Relaxed structures from a DFT study of the Al vacancy at the threading screw (c-type) dislocation in AlN (P63mc)

They can include metastable forms and reference structures, such as a clean host or a free molecule. Learned potentials proposed many of the starting structures, and made any amorphous part.

The defect in the dipole's cell (Al335N336, charge -1), relaxed in r2SCAN:
671
Lattice="17.0646 -18.8737 2.4891 20.2065 18.8737 -2.4891 0 0 9.9566" pbc="T T T"
N 26.642 11.67 -1.409
N 17.361 11.696 -1.342
N 15.813 14.372 -1.345
N 20.45 11.698 -1.209
N 23.549 11.687 -1.232
N 18.893 14.418 -1.111
N 21.999 14.403 -1.051
Al 14.231 9.908 -1.039
Al 26.672 9.865 -0.863
Al 15.779 12.585 -0.85
Al 15.802 7.235 -0.832
Al 17.344 9.907 -0.776
N 20.437 17.112 -0.799
Al 18.9 7.2 -0.651
Al 25.126 7.169 -0.737
Al 20.449 9.894 -0.657
Al 23.562 9.879 -0.687
Al 25.115 12.571 -0.67
Al 17.351 4.511 -0.56
Al 22.011 7.187 -0.619
Al 18.886 12.599 -0.633
Al 22.001 12.584 -0.575
Al 20.459 4.498 -0.466
Al 23.582 4.481 -0.514
Al 17.312 15.291 -0.534
Al 20.437 15.281 -0.396
Al 18.91 1.81 -0.234
Al 22.028 1.801 -0.224
N 34.386 1.817 -0.232
N 4.912 4.511 -0.109
Al 1.796 0.884 0.091
Al 4.893 0.884 0.091
Al 35.957 0.88 0.143
N 31.228 1.839 0.072
N 7.979 4.621 0.092
Al 14.123 -0.925 0.2
Al 26.647 -0.946 0.22
N 9.332 2.078 0.17
N 32.818 4.495 0.238
Al 7.937 0.931 0.25
Al 32.796 0.914 0.292
N 9.599 7.218 0.391
Al 15.771 -3.583 0.494
Al 25.099 -3.587 0.495
Al 6.453 3.601 0.478
N 11.158 9.908 0.525
N 11.067 -4.509 0.606
N 29.796 -4.516 0.623
Al 29.691 -1.244 0.636
N 11.158 4.512 0.583
Al 11.063 1.501 0.668
N 29.725 4.475 0.732
N 12.71 7.216 0.75
Al 12.667 -3.534 0.826
Al 7.981 6.359 0.799
Al 26.626 -6.301 0.858
Al 28.135 -3.691 0.876
N 31.437 -1.887 0.929
Al 9.448 3.778 0.878
N 28.192 7.174 0.898
N 14.259 9.915 0.863
N 12.872 1.967 1.037
Al 31.319 3.481 0.961
N 26.636 9.865 1.037
N 15.801 12.631 1.05
N 7.976 -4.495 1.063
N 26.636 4.465 1.149
N 14.283 4.562 1.092
N 15.818 7.222 1.07
N 17.358 9.917 1.125
Al 11.131 -6.295 1.187
Al 29.743 -6.276 1.243
N 9.556 -1.746 1.228
Al 11.119 6.316 1.158
N 25.092 7.173 1.162
N 20.451 9.899 1.245
N 23.546 9.888 1.215
N 25.091 12.589 1.233
Al 9.573 -9.007 1.333
N 28.204 1.72 1.281
N 17.348 4.48 1.341
Al 29.782 6.256 1.307
N 18.902 7.191 1.251
N 21.998 7.182 1.284
Al 12.674 9.016 1.302
N 18.902 12.616 1.267
N 21.997 12.601 1.325
N 4.897 -4.482 1.35
N 20.446 4.475 1.436
N 23.549 4.469 1.388
N 17.347 15.325 1.361
Al 9.562 -3.628 1.519
Al 31.29 -3.582 1.536
N 6.424 -1.779 1.532
Al 28.222 8.962 1.481
Al 14.22 11.714 1.45
N 20.446 15.307 1.503
Al 8.015 -6.312 1.56
N 34.365 -1.732 1.613
N 15.772 1.752 1.577
N 25.082 1.765 1.583
Al 28.22 3.577 1.604
Al 12.705 3.689 1.553
Al 14.237 6.356 1.567
Al 15.784 9.023 1.61
N 3.342 -1.771 1.67
N 18.884 1.771 1.668
N 21.992 1.769 1.678
Al 26.67 6.274 1.656
Al 25.107 8.969 1.727
Al 26.651 11.64 1.673
Al 17.325 11.713 1.736
Al 15.742 14.427 1.718
Al 17.334 6.306 1.808
Al 18.887 9.001 1.795
Al 21.998 8.988 1.836
Al 23.55 11.678 1.845
Al 6.463 -3.615 1.92
Al 15.775 3.613 1.911
Al 20.445 6.296 1.912
Al 23.557 6.285 1.867
Al 20.437 11.693 1.866
N 17.306 -0.929 1.989
N 20.43 -0.924 1.976
N 23.539 -0.932 2.003
N 1.793 0.926 1.993
N 4.898 0.93 1.997
N 35.943 0.935 2.038
Al 25.117 3.595 1.974
Al 18.87 14.396 1.966
Al 21.991 14.38 2.026
Al 3.349 -3.603 2.076
N 14.098 -0.975 2.12
N 26.603 -0.958 2.096
N 7.943 0.941 2.115
Al 18.887 3.604 2.073
Al 22.001 3.598 2.091
Al 7.874 -0.886 2.228
Al 32.713 -0.944 2.231
Al 10.665 -0.719 2.204
Al 14.139 0.949 2.184
N 32.747 0.971 2.208
N 18.865 -14.376 2.336
N 18.873 -3.612 2.256
N 21.99 -3.612 2.265
Al 4.884 -0.912 2.338
Al 29.319 0.74 2.288
Al 17.321 0.912 2.333
Al 26.566 0.879 2.26
Al 20.426 17.075 2.273
N 15.742 -14.375 2.439
N 20.43 -6.294 2.433
N 15.753 -3.62 2.39
N 25.105 -3.622 2.399
N 29.583 -0.969 2.404
Al 1.784 -0.91 2.376
Al 35.926 -0.908 2.366
Al 20.439 0.91 2.365
Al 23.542 0.906 2.353
N 10.968 0.997 2.427
N 6.472 3.625 2.385
N 17.311 -11.691 2.521
N 20.424 -11.677 2.484
N 18.871 -8.99 2.52
N 21.981 -8.974 2.546
N 17.317 -6.303 2.492
N 23.548 -6.297 2.52
N 23.523 -11.638 2.598
N 15.761 -9.009 2.639
N 14.191 -11.689 2.707
N 25.103 -8.982 2.719
N 14.207 -6.344 2.696
N 12.638 -3.686 2.732
N 28.195 -3.673 2.739
Al 15.746 -1.769 2.727
Al 18.876 -1.781 2.66
Al 21.989 -1.781 2.671
Al 3.345 1.782 2.676
N 9.554 3.702 2.738
N 8.027 6.334 2.7
N 26.655 -6.308 2.759
Al 25.085 -1.784 2.773
Al 6.43 1.788 2.774
Al 34.37 1.755 2.797
Al 17.312 -15.298 2.883
Al 20.418 -15.294 2.857
N 12.64 -9.001 2.898
Al 20.436 -4.475 2.906
N 31.271 3.613 2.88
Al 18.874 -12.598 3.036
N 11.076 -11.692 3.02
Al 17.331 -4.481 2.965
Al 23.543 -4.476 2.982
Al 9.492 1.855 3.044
Al 4.905 4.49 2.966
Al 14.205 -15.302 3.061
Al 15.769 -12.604 3.147
Al 21.971 -12.581 3.077
Al 17.332 -9.903 3.149
Al 20.429 -9.884 3.105
Al 18.884 -7.184 3.069
Al 21.982 -7.17 3.088
N 11.083 -6.31 3.088
N 29.784 -6.256 3.142
Al 28.154 -1.832 3.058
N 11.161 6.288 3.059
Al 23.52 -9.858 3.213
N 9.534 -9.001 3.232
Al 15.789 -7.212 3.197
Al 14.243 -4.543 3.179
Al 26.629 -4.495 3.245
Al 7.977 4.531 3.222
N 29.735 6.276 3.207
N 12.711 8.987 3.203
Al 14.225 -9.906 3.336
Al 25.084 -7.178 3.258
Al 12.726 -1.961 3.315
Al 32.873 4.492 3.293
N 14.263 11.693 3.347
Al 12.664 -12.611 3.402
N 9.423 -3.731 3.388
N 28.192 8.971 3.382
Al 26.638 -9.86 3.459
Al 12.678 -7.212 3.485
N 7.956 -6.339 3.461
N 31.314 -3.453 3.463
Al 31.327 1.886 3.491
N 12.674 3.533 3.452
N 28.098 3.653 3.492
N 14.251 6.284 3.462
Al 9.568 7.209 3.462
N 15.806 8.991 3.509
Al 11.121 -9.913 3.639
Al 28.194 -7.161 3.559
N 26.62 6.297 3.56
N 25.084 8.978 3.629
Al 11.128 9.914 3.603
N 17.354 11.701 3.635
N 26.634 11.659 3.575
N 15.809 14.413 3.611
Al 11.1 -4.521 3.672
Al 29.725 -4.448 3.704
Al 11.076 4.508 3.679
N 17.348 6.277 3.708
N 18.899 8.988 3.695
N 21.994 8.985 3.738
N 23.546 11.693 3.747
Al 9.566 -7.221 3.847
N 6.426 -3.581 3.831
N 10.961 -1.377 3.799
N 15.789 3.569 3.803
Al 29.749 4.482 3.792
N 20.444 6.278 3.813
N 23.536 6.274 3.77
Al 12.665 7.208 3.838
N 20.448 11.698 3.769
N 29.616 1.216 3.946
N 25.075 3.573 3.881
Al 14.225 9.91 3.941
N 18.898 14.412 3.869
N 22.002 14.406 3.928
N 3.336 -3.574 3.977
N 18.888 3.577 3.972
N 21.986 3.574 3.991
Al 28.222 7.179 3.973
N 7.9 -0.871 4.074
N 32.789 -0.845 4.149
N 14.134 0.87 4.1
N 26.581 0.878 4.13
Al 14.203 4.5 4.146
Al 15.777 7.207 4.146
Al 26.663 9.862 4.119
Al 15.775 12.612 4.116
Al 7.964 -4.602 4.178
Al 9.284 -2.059 4.208
N 4.876 -0.878 4.238
N 17.314 0.879 4.227
Al 25.102 7.194 4.245
Al 17.333 9.905 4.2
N 20.458 17.113 4.176
N 1.786 -0.878 4.275
N 35.946 -0.868 4.259
N 20.432 0.882 4.264
N 23.527 0.878 4.253
Al 12.48 1.779 4.263
Al 26.637 4.543 4.254
Al 18.885 7.199 4.326
Al 20.442 9.894 4.322
Al 23.554 9.888 4.293
Al 18.885 12.596 4.346
Al 25.114 12.575 4.308
Al 4.895 -4.508 4.428
Al 28.028 1.988 4.37
Al 17.319 4.502 4.416
Al 21.998 7.193 4.361
Al 21.999 12.587 4.404
Al 17.324 15.295 4.44
Al 31.191 -1.766 4.46
Al 20.439 4.5 4.512
Al 23.549 4.495 4.467
N 15.811 -1.825 4.623
N 18.898 -1.81 4.56
N 22.011 -1.807 4.572
Al 34.346 -1.787 4.648
N 3.375 1.81 4.577
Al 15.716 1.808 4.597
Al 20.443 15.283 4.58
Al 6.426 -1.812 4.668
N 25.141 -1.802 4.673
N 6.513 1.811 4.676
Al 18.871 1.809 4.737
Al 25.086 1.802 4.695
N 34.427 1.828 4.695
N 17.309 -15.262 4.784
N 20.425 -15.26 4.758
N 20.448 -4.496 4.807
Al 3.336 -1.808 4.754
Al 21.989 1.806 4.759
N 18.876 -12.578 4.937
N 17.335 -4.51 4.866
N 23.574 -4.493 4.885
N 28.293 -1.841 4.894
N 9.691 1.862 4.902
N 4.936 4.503 4.87
N 14.186 -15.263 4.956
N 15.757 -12.583 5.047
N 21.988 -12.565 4.979
N 17.328 -9.901 5.049
N 20.438 -9.88 5.007
N 18.887 -7.195 4.97
N 22.002 -7.18 4.99
N 23.549 -9.864 5.114
N 15.787 -7.236 5.097
N 14.268 -4.62 5.076
N 26.701 -4.5 5.138
N 12.916 -2.078 5.148
Al 17.355 -0.882 5.061
Al 20.454 -0.883 5.054
Al 23.57 -0.882 5.086
Al 1.811 0.885 5.07
Al 4.929 0.881 5.08
Al 35.98 0.884 5.109
N 8.056 4.523 5.113
Al 17.299 -17.095 5.185
N 14.205 -9.896 5.237
N 25.121 -7.186 5.158
Al 14.311 -0.93 5.226
Al 26.75 -0.906 5.18
Al 8.124 0.926 5.181
N 32.858 4.546 5.192
N 12.641 -12.574 5.298
Al 18.896 -3.578 5.334
Al 22.005 -3.575 5.343
Al 32.948 0.915 5.326
N 31.446 1.932 5.348
Al 18.868 -14.397 5.413
N 26.673 -9.875 5.359
N 12.649 -7.217 5.388
N 9.612 7.208 5.36
Al 15.759 -14.406 5.516
N 11.09 -9.905 5.54
N 28.241 -7.184 5.456
Al 20.441 -6.274 5.512
Al 15.796 -3.599 5.456
Al 25.12 -3.565 5.483
Al 6.477 3.585 5.473
N 11.159 9.903 5.503
Al 17.327 -11.703 5.599
Al 20.426 -11.685 5.562
Al 18.884 -8.987 5.597
Al 21.982 -8.968 5.626
Al 17.342 -6.291 5.566
Al 23.549 -6.267 5.601
N 11.089 -4.511 5.572
N 29.824 -4.476 5.594
Al 11.186 -1.5 5.649
N 11.179 4.51 5.574
Al 23.517 -11.659 5.686
Al 15.791 -9.015 5.719
N 9.537 -7.212 5.749
N 29.724 4.497 5.683
N 12.707 7.205 5.736
Al 14.223 -11.699 5.782
Al 25.089 -8.967 5.799
Al 14.268 -6.356 5.789
Al 26.654 -6.26 5.836
Al 28.231 -3.486 5.806
Al 9.58 3.537 5.798
Al 8.021 6.305 5.771
N 14.259 9.907 5.84
Al 12.8 -3.775 5.861
Al 29.827 0.952 5.905
N 28.191 7.189 5.874
Al 12.676 -9.01 5.976
N 9.376 -1.964 6.021
Al 31.374 3.653 5.979
N 14.271 4.496 6.029
N 15.811 7.203 6.042
N 26.646 9.887 6.019
N 15.819 12.607 6.019
Al 11.12 -11.703 6.104
N 7.964 -4.559 6.083
Al 11.117 6.298 6.147
N 25.096 7.183 6.146
N 17.36 9.904 6.1
Al 11.129 -6.312 6.153
Al 29.743 -6.242 6.216
N 12.689 1.747 6.197
N 28.157 1.828 6.202
N 26.652 4.487 6.161
N 18.903 7.189 6.228
N 20.454 9.897 6.224
N 23.55 9.893 6.194
N 18.908 12.61 6.247
N 25.103 12.6 6.208
Al 9.573 -9.008 6.309
N 4.897 -4.475 6.329
N 31.361 -1.698 6.308
N 17.349 4.484 6.319
Al 29.779 6.273 6.279
N 22.002 7.182 6.263
Al 12.676 9.008 6.28
N 22.005 12.602 6.304
N 17.362 15.32 6.347
N 20.452 4.475 6.414
N 23.557 4.466 6.369
Al 14.227 11.706 6.419
Al 9.542 -3.685 6.541
N 34.445 -1.747 6.544
N 15.822 1.78 6.502
Al 12.684 3.63 6.486
Al 14.232 6.314 6.521
Al 28.227 8.975 6.461
N 20.46 15.305 6.48
Al 8.009 -6.351 6.562
Al 31.288 -3.53 6.551
N 6.475 -1.75 6.564
N 25.134 1.745 6.595
N 18.903 1.774 6.64
Al 28.248 3.603 6.64
Al 15.782 9.009 6.583
N 3.362 -1.766 6.656
N 22.013 1.767 6.661
Al 26.674 6.291 6.651
Al 25.114 8.982 6.708
Al 17.334 11.697 6.712
Al 26.673 11.673 6.651
Al 15.781 14.378 6.711
Al 17.336 6.306 6.786
Al 23.563 6.285 6.847
Al 18.891 8.997 6.772
Al 22.003 8.989 6.814
Al 20.445 11.692 6.845
Al 23.561 11.684 6.823
Al 6.47 -3.609 6.9
Al 15.782 3.617 6.889
Al 20.449 6.295 6.891
Al 18.885 14.392 6.943
N 17.352 -0.929 6.968
N 20.457 -0.923 6.955
N 23.582 -0.93 6.984
N 1.82 0.928 6.97
N 4.942 0.932 6.975
N 35.985 0.939 7.012
Al 18.895 3.606 7.048
Al 25.132 3.588 6.956
Al 22.006 14.381 7.003
N 17.321 -17.061 7.083
Al 3.355 -3.599 7.059
N 26.767 -0.953 7.088
N 14.307 -0.939 7.09
N 8.149 0.976 7.101
Al 22.011 3.597 7.072
N 18.89 -3.612 7.236
N 22.007 -3.61 7.243
Al 8.108 -0.946 7.169
Al 32.905 -0.887 7.189
Al 11.578 0.725 7.175
Al 14.37 0.889 7.199
Al 26.75 0.919 7.237
N 32.938 0.959 7.179
N 18.876 -14.376 7.315
Al 4.924 -0.91 7.32
Al 17.361 0.914 7.308
Al 20.46 0.911 7.343
Al 23.582 0.907 7.338
Al 20.457 17.071 7.256
N 15.753 -14.374 7.417
N 20.439 -6.296 7.412
N 15.777 -3.623 7.362
N 25.132 -3.606 7.379
N 11.284 -0.992 7.403
Al 1.804 -0.908 7.355
Al 35.964 -0.904 7.35
N 6.494 3.621 7.369
N 17.318 -11.689 7.5
N 20.435 -11.681 7.464
N 18.878 -8.992 7.498
N 21.992 -8.98 7.526
N 17.326 -6.306 7.469
N 23.559 -6.291 7.5
N 23.549 -11.666 7.583
N 15.767 -9.004 7.62
Al 18.905 -1.781 7.643
Al 22.019 -1.779 7.648
N 14.203 -11.674 7.683
N 25.113 -8.979 7.697
N 14.223 -6.331 7.69
N 26.679 -6.285 7.73
N 12.695 -3.699 7.721
N 28.28 -3.569 7.706
Al 15.819 -1.786 7.748
Al 25.16 -1.762 7.723
Al 3.372 1.783 7.651
Al 6.502 1.771 7.709
N 9.609 3.686 7.704
N 8.039 6.344 7.663
Al 20.432 -15.294 7.834
Al 34.443 1.774 7.825
N 31.294 3.602 7.84
Al 17.322 -15.297 7.862
N 12.643 -8.993 7.876
Al 17.345 -4.487 7.941
Al 20.449 -4.476 7.884
N 29.785 0.666 7.928
Al 4.917 4.483 7.947
Al 14.217 -15.295 8.036
Al 18.881 -12.598 8.015
N 11.084 -11.681 8.005
Al 18.891 -7.186 8.047
Al 23.564 -4.467 7.96
Al 12.756 -1.851 8.023
N 11.164 6.309 8.049
Al 15.775 -12.6 8.123
Al 21.984 -12.588 8.058
Al 17.336 -9.901 8.129
Al 20.436 -9.886 8.084
Al 21.993 -7.172 8.066
N 11.088 -6.285 8.055
N 29.78 -6.267 8.118
Al 28.305 -1.739 8.121
Al 23.535 -9.871 8.189
N 9.538 -8.983 8.211
Al 15.799 -7.209 8.184
Al 25.1 -7.167 8.228
Al 14.272 -4.527 8.206
Al 26.683 -4.454 8.178
Al 31.362 1.74 8.178
Al 8.004 4.545 8.151
N 29.741 6.249 8.182
N 12.714 8.996 8.18
Al 14.231 -9.896 8.317
Al 9.52 1.963 8.293
Al 32.879 4.465 8.298
N 14.268 11.684 8.32
Al 12.685 -12.582 8.387
Al 26.641 -9.87 8.435
N 31.365 -3.599 8.423
N 9.573 -3.53 8.441
N 12.825 3.731 8.356
N 14.292 6.338 8.423
Al 9.569 7.212 8.445
N 28.196 8.961 8.361
Al 12.682 -7.202 8.459
Al 28.195 -7.166 8.536
N 7.996 -6.281 8.457
N 28.233 3.484 8.537
N 26.654 6.245 8.547
N 15.82 9.006 8.484
Al 11.123 -9.901 8.62
Al 11.147 4.522 8.639
N 25.097 8.966 8.607
Al 11.126 9.906 8.581
Al 11.172 -4.503 8.668
Al 29.749 -4.472 8.685
N 29.843 -0.695 8.672
N 17.362 6.285 8.689
N 23.551 6.263 8.746
N 18.907 8.987 8.675
N 22.001 8.981 8.716
Al 9.583 -7.202 8.838
N 6.456 -3.567 8.792
N 11.285 1.38 8.773
N 25.112 3.547 8.848
N 15.821 3.582 8.799
Al 29.815 4.453 8.795
N 20.455 6.276 8.791
Al 12.682 7.221 8.805
N 18.911 3.577 8.948
N 3.355 -3.574 8.957
Al 31.463 -1.822 9.037
N 14.346 0.873 9.046
N 22.008 3.571 8.971
Al 28.235 7.163 8.956
Al 8.043 -4.496 9.136
N 8.113 -0.868 9.085
N 32.981 -0.812 9.06
N 26.748 0.832 9.143
Al 14.283 4.604 9.144
N 4.931 -0.877 9.214
N 17.372 0.88 9.208
N 20.463 0.881 9.243
N 23.581 0.873 9.233
Al 12.962 2.062 9.18
Al 26.711 4.448 9.217
Al 9.763 -1.778 9.253
N 1.813 -0.879 9.255
N 35.988 -0.873 9.252
Al 28.468 1.663 9.271
Al 4.924 -4.497 9.403
N 18.875 -1.808 9.544
N 21.997 -1.809 9.548
Al 6.529 -1.805 9.584
N 25.104 -1.827 9.62
N 3.35 1.812 9.55
N 6.437 1.827 9.606
Al 15.821 1.814 9.637
Al 25.188 1.779 9.637
N 20.438 -15.259 9.734
Al 3.373 -1.806 9.724
N 15.735 -1.81 9.65
Al 34.401 -1.786 9.665
N 17.321 -15.258 9.763
N 17.311 -4.501 9.844
N 20.435 -4.495 9.785
N 14.207 -15.259 9.936
N 18.878 -12.575 9.916
N 18.876 -7.19 9.949
N 23.555 -4.501 9.861
N 12.554 -1.861 9.881
N 15.761 -12.576 10.023
N 21.992 -12.57 9.959
N 17.321 -9.89 10.029
N 20.435 -9.88 9.985
N 21.992 -7.183 9.966
N 28.12 -2.029 9.995
Al 20.442 -0.884 10.031
N 23.544 -9.869 10.088
N 15.763 -7.207 10.082
N 25.105 -7.204 10.129
N 26.651 -4.565 10.079
N 14.19 -4.522 10.097
Al 17.32 -0.88 10.05
Al 23.556 -0.889 10.055
Al 17.326 -17.092 10.165
N 14.201 -9.894 10.217
N 12.647 -12.59 10.287
N 26.67 -9.877 10.337
Al 18.881 -3.578 10.312
Al 21.993 -3.576 10.32
Al 18.877 -14.395 10.392
N 12.635 -7.208 10.358
N 28.23 -7.195 10.438
Al 15.77 -14.396 10.494
Al 20.428 -11.686 10.54
N 11.089 -9.907 10.519
Al 17.33 -6.283 10.549
Al 20.433 -6.273 10.489
Al 17.327 -11.696 10.577
Al 18.88 -8.984 10.575
Al 21.978 -8.97 10.602
Al 23.538 -6.274 10.575
Al 23.521 -11.662 10.655
Al 15.78 -8.999 10.697
N 9.54 -7.206 10.736
Al 14.224 -11.7 10.765
Al 25.081 -8.977 10.774
Al 14.227 -6.303 10.761
Al 12.672 -9.002 10.954
Al 11.122 -11.709 11.078
N 17.303 -17.062 12.066
